Relaxed surfaces of CaNiGe3 (I4mm)

Miller indices refer to the conventional cell with roughly a = 4.2 Å, c = 9.9 Å. A slab's termination, or an adsorbate's site, needn't be the most stable one. Unless it was free, the lattice is the bulk crystal's, which may come from another functional.

A (100) slab (4 Ca, 12 Ge and 4 Ni atoms), relaxed in RPBE:
20
Lattice="4.3612 0 0 0 10.0963 0 0 0 21.5619" pbc="T T F"
Ge 2.181 2.597 7.354
Ge 0 4.228 7.386
Ge 2.181 7.579 7.523
Ca 0 0.006 7.682
Ni 0 6.57 7.729
Ni 2.181 1.565 9.599
Ge 0 2.648 9.58
Ca 2.181 5.106 9.688
Ge 2.181 9.285 9.714
Ge 0 7.646 9.789
Ge 2.181 2.598 11.773
Ge 0 4.236 11.848
Ca 0 0.058 11.874
Ni 0 6.613 11.963
Ge 2.181 7.696 11.981
Ni 2.181 1.522 13.832
Ca 2.181 5.055 13.88
Ge 0 2.531 14.039
Ge 0 7.646 14.208
Ge 2.181 9.276 14.176

A (100) slab with C added as an adsorbate (1 C, 8 Ca, 24 Ge and 8 Ni atoms), relaxed in RPBE with the first 20 atoms held:
41
Lattice="8.7225 0 0 0 10.0963 0 0 0 21.5619" pbc="T T F"
Ge 2.181 2.597 6.104
Ge 6.542 2.597 6.104
Ge 0 4.228 6.136
Ge 4.361 4.228 6.136
Ge 2.181 7.579 6.273
Ge 6.542 7.579 6.273
Ca 0 0.006 6.432
Ca 4.361 0.006 6.432
Ni 0 6.57 6.479
Ni 4.361 6.57 6.479
Ni 2.181 1.565 8.349
Ni 6.542 1.565 8.349
Ge 0 2.648 8.33
Ge 4.361 2.648 8.33
Ca 2.181 5.106 8.438
Ca 6.542 5.106 8.438
Ge 0 7.646 8.539
Ge 4.361 7.646 8.539
Ge 2.181 9.285 8.464
Ge 6.542 9.285 8.464
Ca 0 10.068 10.546
Ge 2.226 2.576 10.572
Ge 6.496 2.576 10.572
Ge 4.361 4.224 10.621
Ge 0 4.252 10.579
Ca 4.361 0.011 10.692
Ni 0 6.608 10.687
Ni 4.361 6.619 10.703
Ge 2.18 7.679 10.706
Ge 6.542 7.679 10.706
Ni 1.822 1.387 12.613
Ni 6.9 1.387 12.613
C 0 1.249 12.742
Ge 4.361 2.467 12.74
Ca 2.24 5.147 12.658
Ca 6.482 5.147 12.658
Ge 2.15 9.135 12.948
Ge 6.573 9.135 12.948
Ge 0 7.558 12.979
Ge 4.361 7.619 12.984
Ge 0 3.134 13.262

A (100) slab with C added as an adsorbate (1 C, 8 Ca, 24 Ge and 8 Ni atoms), relaxed in RPBE with the first 20 atoms held:
41
Lattice="8.7225 0 0 0 10.0963 0 0 0 21.5619" pbc="T T F"
Ge 2.181 2.597 6.104
Ge 6.542 2.597 6.104
Ge 0 4.228 6.136
Ge 4.361 4.228 6.136
Ge 2.181 7.579 6.273
Ge 6.542 7.579 6.273
Ca 0 0.006 6.432
Ca 4.361 0.006 6.432
Ni 0 6.57 6.479
Ni 4.361 6.57 6.479
Ni 2.181 1.565 8.349
Ni 6.542 1.565 8.349
Ge 0 2.648 8.33
Ge 4.361 2.648 8.33
Ca 2.181 5.106 8.438
Ca 6.542 5.106 8.438
Ge 0 7.646 8.539
Ge 4.361 7.646 8.539
Ge 2.181 9.285 8.464
Ge 6.542 9.285 8.464
Ge 6.481 2.562 10.524
Ca 8.711 0.102 10.583
Ge 2.262 2.538 10.555
Ge 0.085 4.158 10.609
Ge 4.389 4.294 10.631
Ni 8.719 6.516 10.667
Ge 2.062 7.655 10.661
Ni 4.313 6.693 10.771
Ge 6.608 7.617 10.808
Ca 4.401 9.975 10.809
C 3.374 7.801 12.302
Ni 2.246 1.468 12.604
Ni 6.585 1.513 12.583
Ca 6.707 4.848 12.687
Ca 2.254 5.233 12.659
Ge 0.075 2.477 12.827
Ge 4.388 2.548 12.802
Ge 0.003 7.63 12.91
Ge 2.073 9.22 12.947
Ge 6.781 9.309 12.96
Ge 5.028 7.316 13.198

A (100) slab (8 Ca, 24 Ge and 8 Ni atoms), relaxed in RPBE with the first 20 atoms held:
40
Lattice="8.7225 0 0 0 10.0963 0 0 0 21.5619" pbc="T T F"
Ge 2.181 2.597 6.104
Ge 6.542 2.597 6.104
Ge 0 4.228 6.136
Ge 4.361 4.228 6.136
Ge 2.181 7.579 6.273
Ge 6.542 7.579 6.273
Ca 0 0.006 6.432
Ca 4.361 0.006 6.432
Ni 0 6.57 6.479
Ni 4.361 6.57 6.479
Ni 2.181 1.565 8.349
Ni 6.542 1.565 8.349
Ge 0 2.648 8.33
Ge 4.361 2.648 8.33
Ca 2.181 5.106 8.438
Ca 6.542 5.106 8.438
Ge 0 7.646 8.539
Ge 4.361 7.646 8.539
Ge 2.181 9.285 8.464
Ge 6.542 9.285 8.464
Ge 2.181 2.568 10.537
Ge 6.542 2.568 10.537
Ca 0 0.055 10.648
Ca 4.361 0.052 10.649
Ge 0 4.241 10.605
Ge 4.361 4.24 10.606
Ni 0 6.621 10.712
Ni 4.361 6.62 10.711
Ge 2.181 7.703 10.763
Ge 6.541 7.703 10.763
Ni 2.18 1.521 12.598
Ni 6.543 1.521 12.598
Ca 2.177 5.047 12.656
Ca 6.545 5.047 12.656
Ge 0 2.547 12.816
Ge 4.361 2.54 12.817
Ge 2.184 9.275 12.935
Ge 6.539 9.275 12.935
Ge 0 7.634 12.968
Ge 4.361 7.63 12.971

A (100) slab with CH3 added as an adsorbate (1 C, 8 Ca, 24 Ge, 3 H and 8 Ni atoms), relaxed in RPBE with the first 20 atoms held:
44
Lattice="8.7225 0 0 0 10.0963 0 0 0 21.5619" pbc="T T F"
Ge 2.181 2.597 6.104
Ge 6.542 2.597 6.104
Ge 0 4.228 6.136
Ge 4.361 4.228 6.136
Ge 2.181 7.579 6.273
Ge 6.542 7.579 6.273
Ca 0 0.006 6.432
Ca 4.361 0.006 6.432
Ni 0 6.57 6.479
Ni 4.361 6.57 6.479
Ni 2.181 1.565 8.349
Ni 6.542 1.565 8.349
Ge 0 2.648 8.33
Ge 4.361 2.648 8.33
Ca 2.181 5.106 8.438
Ca 6.542 5.106 8.438
Ge 0 7.646 8.539
Ge 4.361 7.646 8.539
Ge 2.181 9.285 8.464
Ge 6.542 9.285 8.464
Ge 2.16 2.574 10.525
Ge 6.563 2.574 10.524
Ca 4.362 0.046 10.64
Ca 0 0.051 10.638
Ge 4.362 4.227 10.571
Ge 0 4.267 10.634
Ni 4.361 6.604 10.699
Ni 0 6.641 10.766
Ge 2.203 7.682 10.771
Ge 6.519 7.682 10.772
Ni 2.19 1.52 12.58
Ni 6.534 1.521 12.58
Ca 2.247 4.985 12.616
Ca 6.479 4.983 12.619
Ge 0.001 2.516 12.807
Ge 4.362 2.532 12.818
Ge 0 7.778 12.95
Ge 2.258 9.289 12.937
Ge 6.466 9.291 12.937
Ge 4.364 7.596 12.986
H 0.056 5.52 14.521
C 8.714 6.612 14.68
H 7.79 6.822 15.237
H 0.84 6.92 15.307

A (100) slab with CH3 added as an adsorbate (1 C, 8 Ca, 24 Ge, 3 H and 8 Ni atoms), relaxed in RPBE with the first 20 atoms held:
44
Lattice="8.7225 0 0 0 10.0963 0 0 0 21.5619" pbc="T T F"
Ge 2.181 2.597 6.104
Ge 6.542 2.597 6.104
Ge 0 4.228 6.136
Ge 4.361 4.228 6.136
Ge 2.181 7.579 6.273
Ge 6.542 7.579 6.273
Ca 0 0.006 6.432
Ca 4.361 0.006 6.432
Ni 0 6.57 6.479
Ni 4.361 6.57 6.479
Ni 2.181 1.565 8.349
Ni 6.542 1.565 8.349
Ge 0 2.648 8.33
Ge 4.361 2.648 8.33
Ca 2.181 5.106 8.438
Ca 6.542 5.106 8.438
Ge 0 7.646 8.539
Ge 4.361 7.646 8.539
Ge 2.181 9.285 8.464
Ge 6.542 9.285 8.464
Ge 2.181 2.548 10.54
Ge 6.542 2.601 10.512
Ge 0.011 4.246 10.591
Ge 4.35 4.246 10.591
Ca 4.416 0.045 10.713
Ca 8.668 0.045 10.713
Ni 0.005 6.615 10.696
Ni 4.357 6.615 10.696
Ge 6.542 7.625 10.744
Ge 2.181 7.725 10.782
Ni 2.181 1.531 12.609
Ni 6.542 1.581 12.585
Ca 6.542 5.018 12.647
Ca 2.181 5.075 12.654
Ge 0.006 2.562 12.814
Ge 4.356 2.562 12.814
Ge 4.384 7.644 12.925
Ge 8.7 7.644 12.925
Ge 2.181 9.283 12.965
Ge 6.542 9.359 13.245
C 6.542 9.302 15.288
H 5.644 9.823 15.643
H 7.44 9.823 15.643
H 6.542 8.268 15.653
